Relaxed surfaces of Rh5IrSe8 (P2)

Miller indices refer to the conventional cell with roughly a = 10.9 Å, b = 11.5 Å, c = 6.6 Å, beta = 107.7°. A slab's termination, or an adsorbate's site, needn't be the most stable one. Unless it was free, the lattice is the bulk crystal's, which may come from another functional.

A (100) slab (3 Ir, 15 Rh and 24 Se atoms), relaxed in r2SCAN with the first 18 atoms held:
42
Lattice="6.5578 0 0 0 11.464 0 0 0 22.6057" pbc="T T F"
Se 1.466 5.731 9.578
Se 5.415 11.462 9.931
Se 2.085 1.807 10.037
Se 2.086 9.655 10.036
Rh 3.114 4.057 10.079
Rh 3.114 7.404 10.082
Se 5.367 3.357 10.191
Rh 5.638 5.732 10.229
Se 5.369 8.107 10.195
Se 6.028 2.375 12.421
Se 6.034 9.085 12.423
Rh 5.759 11.462 12.384
Rh 1.723 1.676 12.531
Rh 1.723 9.787 12.529
Se 2.751 3.927 12.573
Se 2.75 7.543 12.569
Se 5.979 5.735 12.68
Se 3.372 0.001 13.03
Se 1.05 3.33 6.996
Se 1.05 8.132 6.996
Rh 1.08 5.731 7.295
Se 1.071 -0.001 7.408
Se 4.318 1.924 7.367
Se 4.317 9.537 7.368
Rh 3.226 4.293 7.483
Rh 3.225 7.168 7.484
Se 5.152 5.731 7.77
Rh 3.207 -0.001 8.739
Ir 6.51 1.881 8.669
Ir 6.51 9.581 8.667
Ir 4.885 3.851 13.94
Rh 1.631 5.742 13.866
Rh 4.881 7.61 13.941
Se 6.244 11.463 14.841
Rh 1.615 1.435 15.126
Rh 1.615 10.023 15.124
Se 0.521 3.81 15.24
Se 3.762 5.735 15.2
Se 0.526 7.67 15.244
Rh 3.758 0 15.315
Se 3.789 2.403 15.612
Se 3.779 9.066 15.625

A (100) slab (3 Ir, 15 Rh and 24 Se atoms), relaxed in RPBE with the first 18 atoms held:
42
Lattice="6.6518 0 0 0 11.6345 0 0 0 22.7188" pbc="T T F"
Se 1.469 5.816 9.61
Se 5.476 11.633 9.953
Se 2.091 1.838 10.072
Rh 3.131 4.113 10.123
Rh 3.133 7.517 10.127
Se 2.092 9.794 10.071
Se 5.417 3.415 10.228
Se 5.42 8.219 10.232
Rh 5.701 5.817 10.275
Rh 5.812 11.632 12.45
Se 6.093 2.402 12.497
Se 6.1 9.23 12.498
Rh 1.726 1.706 12.599
Se 2.762 7.66 12.645
Rh 1.727 9.929 12.598
Se 2.766 3.982 12.65
Se 6.033 5.82 12.77
Se 3.39 0.001 13.111
Se 1.043 3.382 6.994
Se 1.043 8.25 6.993
Rh 1.063 5.816 7.297
Se 1.067 -0.001 7.445
Se 4.356 1.958 7.388
Se 4.356 9.672 7.39
Rh 3.245 4.358 7.491
Rh 3.245 7.274 7.492
Se 5.195 5.816 7.79
Ir 6.582 1.916 8.687
Ir 6.582 9.716 8.685
Rh 3.234 11.633 8.768
Ir 4.929 3.901 14.035
Rh 1.624 5.827 13.95
Rh 4.925 7.733 14.035
Se 6.317 -0.001 14.933
Rh 1.617 1.456 15.231
Rh 1.618 10.173 15.23
Se 0.503 3.86 15.331
Se 3.787 5.82 15.275
Se 0.511 7.792 15.335
Rh 3.795 0.001 15.427
Se 3.817 2.437 15.727
Se 3.805 9.206 15.745

A (100) slab (3 Ir, 15 Rh and 24 Se atoms), relaxed in RPBE with the first 21 atoms held:
42
Lattice="6.6518 0 0 0 11.6345 0 0 0 22.7188" pbc="T T F"
Se 1.043 3.382 5.744
Se 1.043 8.25 5.743
Rh 1.063 5.816 6.047
Se 4.356 1.958 6.138
Se 4.356 9.672 6.14
Se 1.067 -0.001 6.195
Rh 3.245 4.358 6.241
Rh 3.245 7.274 6.242
Se 5.195 5.816 6.54
Ir 6.582 1.916 7.437
Ir 6.582 9.716 7.435
Rh 3.234 11.633 7.518
Se 1.469 5.816 8.36
Se 5.476 11.633 8.703
Se 2.091 1.838 8.822
Se 2.092 9.794 8.821
Rh 3.131 4.113 8.873
Rh 3.133 7.517 8.877
Se 5.417 3.415 8.978
Rh 5.701 5.817 9.025
Se 5.42 8.219 8.982
Rh 1.727 1.687 11.248
Se 6.079 2.402 11.24
Se 6.087 9.228 11.244
Rh 1.725 9.949 11.247
Rh 5.781 11.631 11.176
Se 2.804 3.968 11.39
Se 2.799 7.676 11.383
Se 6.012 5.821 11.549
Se 3.382 0.001 11.689
Rh 1.632 5.828 12.688
Ir 4.931 3.897 12.786
Rh 4.926 7.735 12.786
Se 6.3 11.633 13.649
Rh 1.603 1.451 13.902
Rh 1.602 10.178 13.9
Rh 3.777 -0.001 14.037
Se 3.786 5.818 14.027
Se 0.517 3.855 14.057
Se 0.524 7.795 14.06
Se 3.801 2.409 14.43
Se 3.787 9.23 14.443

A (100) slab with H added as an adsorbate (1 H, 3 Ir, 15 Rh and 24 Se atoms), relaxed in RPBE with the first 21 atoms held:
43
Lattice="6.6518 0 0 0 11.6345 0 0 0 22.7188" pbc="T T F"
Se 1.043 3.382 5.744
Se 1.043 8.25 5.743
Rh 1.063 5.816 6.047
Se 4.356 1.958 6.138
Se 4.356 9.672 6.14
Se 1.067 -0.001 6.195
Rh 3.245 4.358 6.241
Rh 3.245 7.274 6.242
Se 5.195 5.816 6.54
Ir 6.582 1.916 7.437
Ir 6.582 9.716 7.435
Rh 3.234 11.633 7.518
Se 1.469 5.816 8.36
Se 5.476 11.633 8.703
Se 2.091 1.838 8.822
Se 2.092 9.794 8.821
Rh 3.131 4.113 8.873
Rh 3.133 7.517 8.877
Se 5.417 3.415 8.978
Rh 5.701 5.817 9.025
Se 5.42 8.219 8.982
Se 6.076 2.402 11.243
Se 6.082 9.226 11.246
Rh 5.777 11.631 11.164
Rh 1.725 1.699 11.273
Rh 1.722 9.939 11.271
Se 2.8 3.97 11.379
Se 2.794 7.676 11.372
Se 6.006 5.821 11.526
Se 3.383 0.001 11.695
Rh 1.621 5.829 12.671
Ir 4.927 3.91 12.769
Rh 4.92 7.724 12.773
Se 6.327 0 13.637
Rh 1.541 1.686 13.964
Se 3.775 5.819 14.019
Rh 1.542 9.947 13.963
Rh 3.823 11.633 14.026
Se 0.491 3.912 14.056
Se 0.496 7.732 14.063
Se 3.803 2.443 14.443
Se 3.796 9.198 14.456
H 2.132 0.002 14.552

A (100) slab with H added as an adsorbate (1 H, 3 Ir, 15 Rh and 24 Se atoms), relaxed in RPBE with the first 21 atoms held:
43
Lattice="6.6518 0 0 0 11.6345 0 0 0 22.7188" pbc="T T F"
Se 1.043 3.382 5.744
Se 1.043 8.25 5.743
Rh 1.063 5.816 6.047
Se 4.356 1.958 6.138
Se 4.356 9.672 6.14
Se 1.067 -0.001 6.195
Rh 3.245 4.358 6.241
Rh 3.245 7.274 6.242
Se 5.195 5.816 6.54
Ir 6.582 1.916 7.437
Ir 6.582 9.716 7.435
Rh 3.234 11.633 7.518
Se 1.469 5.816 8.36
Se 5.476 11.633 8.703
Se 2.091 1.838 8.822
Se 2.092 9.794 8.821
Rh 3.131 4.113 8.873
Rh 3.133 7.517 8.877
Se 5.417 3.415 8.978
Rh 5.701 5.817 9.025
Se 5.42 8.219 8.982
Rh 5.779 -0.001 11.182
Se 6.081 2.4 11.235
Se 6.06 9.234 11.235
Rh 1.72 1.68 11.254
Rh 1.712 9.951 11.273
Se 2.805 3.955 11.391
Se 2.792 7.665 11.378
Se 6.006 5.804 11.535
Se 3.38 11.632 11.679
Rh 1.639 5.763 12.678
Ir 4.937 3.886 12.778
Rh 4.877 7.718 12.777
Se 6.301 0.041 13.658
Rh 1.605 1.468 13.909
Rh 3.798 0.015 14.033
Se 3.775 5.795 14.022
Se 0.518 7.797 13.972
Rh 1.622 10.258 13.961
Se 0.521 3.853 14.08
Se 3.809 2.418 14.429
Se 3.787 9.246 14.454
H 0.297 7.375 15.39

A (100) slab with S added as an adsorbate (3 Ir, 15 Rh, 1 S and 24 Se atoms), relaxed in RPBE with the first 21 atoms held:
43
Lattice="6.6518 0 0 0 11.6345 0 0 0 22.7188" pbc="T T F"
Se 1.043 3.382 5.744
Se 1.043 8.25 5.743
Rh 1.063 5.816 6.047
Se 4.356 1.958 6.138
Se 4.356 9.672 6.14
Se 1.067 -0.001 6.195
Rh 3.245 4.358 6.241
Rh 3.245 7.274 6.242
Se 5.195 5.816 6.54
Ir 6.582 1.916 7.437
Ir 6.582 9.716 7.435
Rh 3.234 11.633 7.518
Se 1.469 5.816 8.36
Se 5.476 11.633 8.703
Se 2.091 1.838 8.822
Se 2.092 9.794 8.821
Rh 3.131 4.113 8.873
Rh 3.133 7.517 8.877
Se 5.417 3.415 8.978
Rh 5.701 5.817 9.025
Se 5.42 8.219 8.982
Se 6.052 2.405 11.238
Se 6.055 9.222 11.24
Rh 1.696 1.716 11.285
Rh 1.691 9.923 11.282
Rh 5.691 11.63 11.259
Se 2.821 3.965 11.365
Se 2.814 7.681 11.357
Se 6.057 5.821 11.506
Se 3.302 0.001 11.631
Ir 4.96 3.931 12.745
Rh 1.68 5.827 12.66
Rh 4.951 7.699 12.745
Se 6.491 -0.001 13.654
Rh 3.999 11.63 13.92
Rh 1.609 1.765 14.046
Se 0.536 3.946 14.022
Se 3.811 5.819 14.02
Se 0.537 7.698 14.029
Rh 1.612 9.867 14.042
Se 3.927 2.476 14.435
Se 3.921 9.154 14.438
S 2.282 11.633 15.427

A (100) slab with S added as an adsorbate (3 Ir, 15 Rh, 1 S and 24 Se atoms), relaxed in RPBE with the first 21 atoms held:
43
Lattice="6.6518 0 0 0 11.6345 0 0 0 22.7188" pbc="T T F"
Se 3.817 2.437 5.741
Se 3.805 9.206 5.724
Rh 3.795 0.001 6.042
Se 0.503 3.86 6.138
Se 0.511 7.792 6.134
Rh 1.617 1.456 6.237
Se 3.787 5.82 6.194
Rh 1.618 10.173 6.239
Se 6.317 -0.001 6.536
Ir 4.929 3.901 7.434
Rh 4.925 7.733 7.434
Rh 1.624 5.827 7.519
Se 3.39 0.001 8.357
Se 6.033 5.82 8.699
Se 2.766 3.982 8.819
Se 2.762 7.66 8.824
Rh 1.726 1.706 8.869
Rh 1.727 9.929 8.871
Se 6.093 2.402 8.972
Se 6.1 9.23 8.971
Rh 5.812 11.632 9.019
Se 5.459 3.409 11.233
Se 5.461 8.223 11.229
Rh 3.164 4.104 11.281
Rh 5.821 5.815 11.251
Rh 3.163 7.527 11.279
Se 2.039 1.856 11.362
Se 2.039 9.778 11.364
Se 5.457 11.633 11.502
Se 1.556 5.816 11.626
Rh 3.181 -0.001 12.659
Ir 6.555 1.886 12.744
Ir 6.554 9.745 12.745
Se 5.03 5.816 13.649
Rh 0.87 5.815 13.92
Se 4.33 1.87 14.026
Rh 3.256 4.051 14.042
Rh 3.256 7.58 14.043
Se 4.329 9.761 14.025
Se 1.047 11.633 14.019
Se 0.937 3.339 14.435
Se 0.936 8.292 14.435
S 2.59 5.815 15.422
